Relaxed structures: RbBrF

In RbBrF, a fraction x of the Rb atoms was replaced by Cs. Every composition used one cell of 12 atoms with 4 of these sites, and the atoms and the lattice relaxed.

RbBrF (started in I4/mmm), relaxed in LDA (SIESTA):
{"group": "Fmmm", "cell": {"a": 5.523, "b": 5.523, "c": 19.099}, "sites": [["Br", "8i", 0, 0, 0.4372], ["F", "8i", 0, 0, 0.3118], ["Rb", "8i", 0, 0, 0.1716]]}

CsRbBr2F2 (Cmcm), relaxed in LDA (SIESTA):
{"group": "Cmcm", "cell": {"a": 5.707, "b": 19.264, "c": 5.709}, "sites": [["Br", "4c", 0, 0.1898, 0.25], ["Br", "4c", 0, 0.3145, 0.25], ["Cs", "4c", 0, 0.0798, 0.75], ["F", "4c", 0, 0.067, 0.25], ["F", "4c", 0, 0.4405, 0.25], ["Rb", "4c", 0, 0.4206, 0.75]]}
